Relaxed point defects in GaFe8 (R-3)

Each is one defect in a periodic cell, named by the atoms that it adds and removes. Nearby atoms may have rearranged, and its site needn't be the most stable one. Unless it was free, the lattice is the bulk crystal's, which may come from another functional.

One Fe vacancy (Fe63Ga8, net moment 162.8 μB), relaxed in r2SCAN:
71
Lattice="7.0326 4.0603 5.0035 -7.0326 4.0603 5.0035 0 -8.1206 5.0035" pbc="T T T"
Fe -0.048 -0.002 2.539
Ga -3.532 2.05 2.53
Fe 2.317 -0.034 3.288
Fe -1.199 -1.999 3.359
Fe -1.135 2.038 3.352
Fe 1.146 -2.019 4.137
Fe 1.2 1.997 4.132
Fe -2.346 0.046 4.162
Fe 0.007 -4.055 5.008
Ga -3.515 -2.03 5.011
Ga 3.519 -2.04 5.019
Fe 0.001 0.006 4.993
Fe 3.525 2.032 5.027
Ga -6.917 4.059 5.046
Fe -3.561 2.11 5.064
Fe -1.157 -6.079 5.854
Fe 2.338 -4.117 5.858
Fe -1.134 -2.025 5.858
Fe -4.709 0.04 5.86
Fe 2.325 0.03 5.851
Fe -1.206 2.015 5.858
Fe 5.876 2.022 5.857
Fe 2.377 4.068 5.858
Fe 1.196 -6.197 6.603
Fe -2.325 -4.033 6.646
Fe 1.2 -2.059 6.646
Fe -2.378 -0.011 6.649
Fe 4.664 0.001 6.645
Fe 1.178 2.065 6.646
Fe -5.785 2.155 6.615
Fe -2.463 4.019 6.613
Fe 4.695 4.044 6.663
Ga 3.535 -6.054 7.537
Fe 0.021 -4.071 7.484
Fe -3.513 -2.042 7.529
Fe 3.522 -2.027 7.52
Ga -7.015 0.033 7.492
Ga 0 -0.002 7.503
Fe -3.502 1.985 7.525
Fe 3.514 2.033 7.499
Fe -0.025 4.053 7.504
Fe 2.33 -4.026 8.362
Fe -1.176 -2.067 8.358
Fe 5.849 -2.049 8.353
Fe -4.651 -0.005 8.367
Fe 2.378 0.006 8.362
Fe -1.198 2.055 8.355
Fe 2.324 4.031 8.359
Fe -1.139 6.086 8.356
Fe -4.703 -4.019 8.474
Fe -2.34 -4.066 9.12
Fe -5.873 -1.972 9.125
Fe -2.348 4.089 9.139
Fe 1.169 6.039 9.127
Fe 4.68 -4.061 9.165
Fe 1.191 -1.997 9.152
Fe -2.322 -0.042 9.161
Fe 4.714 -0.023 9.154
Fe 1.137 2.027 9.154
Ga 0.017 -4.064 9.995
Fe -3.557 -2.112 10.019
Fe 3.528 -2.025 10.009
Fe 0.001 -0.006 10.023
Fe -0.004 4.061 9.992
Fe -1.212 -2.021 10.858
Fe 2.333 -0.034 10.876
Fe -1.132 2.037 10.857
Fe 1.129 -2.038 11.651
Fe -2.317 0.035 11.655
Fe 1.197 2.005 11.655
Fe 0.016 0.001 12.531

One Ga vacancy (Fe64Ga7, net moment 166 μB), relaxed in r2SCAN:
71
Lattice="7.0326 4.0603 5.0035 -7.0326 4.0603 5.0035 0 -8.1206 5.0035" pbc="T T T"
Fe 0 0 2.362
Ga 0 -4.06 2.502
Ga -3.516 2.03 2.502
Ga 3.516 2.03 2.502
Fe -1.187 -1.985 3.336
Fe 2.312 -0.036 3.336
Fe -1.125 2.02 3.336
Fe 1.136 -2.044 4.156
Fe -2.338 0.038 4.156
Fe 1.202 2.005 4.156
Fe 0.011 -4.082 5.019
Ga -3.516 -2.03 5.004
Ga 3.516 -2.03 5.004
Fe 0 0 4.968
Fe -3.541 2.031 5.019
Fe 3.53 2.051 5.019
Ga 0 4.06 5.004
Fe -1.122 -6.168 5.805
Fe 5.902 2.112 5.805
Fe -4.78 4.056 5.805
Fe 2.349 -4.093 5.861
Fe -1.133 -2.028 5.85
Fe -4.719 0.012 5.861
Fe 2.323 0.033 5.85
Fe -1.19 1.995 5.85
Fe 2.37 4.081 5.861
Fe -2.31 -4.045 6.641
Fe 4.658 0.022 6.641
Fe -2.348 4.023 6.641
Fe 1.169 -6.052 6.685
Fe 1.196 -2.055 6.652
Fe -2.378 -0.009 6.652
Fe -5.826 2.014 6.685
Fe 1.182 2.064 6.652
Fe 4.657 4.038 6.685
Fe 0.008 -4.061 7.498
Fe -3.513 -2.037 7.513
Fe 3.521 -2.023 7.513
Ga 0 0 7.505
Fe -3.521 2.023 7.498
Fe 3.513 2.037 7.498
Fe -0.008 4.061 7.513
Fe -4.657 -4.038 8.325
Fe 5.826 -2.014 8.325
Fe -1.169 6.052 8.325
Fe 2.348 -4.023 8.369
Fe -1.182 -2.064 8.358
Fe -4.658 -0.022 8.369
Fe 2.378 0.009 8.358
Fe -1.196 2.055 8.358
Fe 2.31 4.045 8.369
Fe -2.37 -4.081 9.149
Fe 4.719 -0.012 9.149
Fe -2.349 4.093 9.149
Fe 4.78 -4.056 9.205
Fe -5.902 -2.112 9.205
Fe 1.19 -1.995 9.16
Fe -2.323 -0.033 9.16
Fe 1.133 2.028 9.16
Fe 1.122 6.168 9.205
Fe -3.53 -2.051 9.992
Fe 3.541 -2.031 9.992
Fe 0 0 10.043
Fe -0.011 4.082 9.992
Fe -1.202 -2.005 10.855
Fe 2.338 -0.038 10.855
Fe -1.136 2.044 10.855
Fe 1.125 -2.02 11.675
Fe -2.312 0.036 11.675
Fe 1.187 1.985 11.675
Fe 0 0 12.649
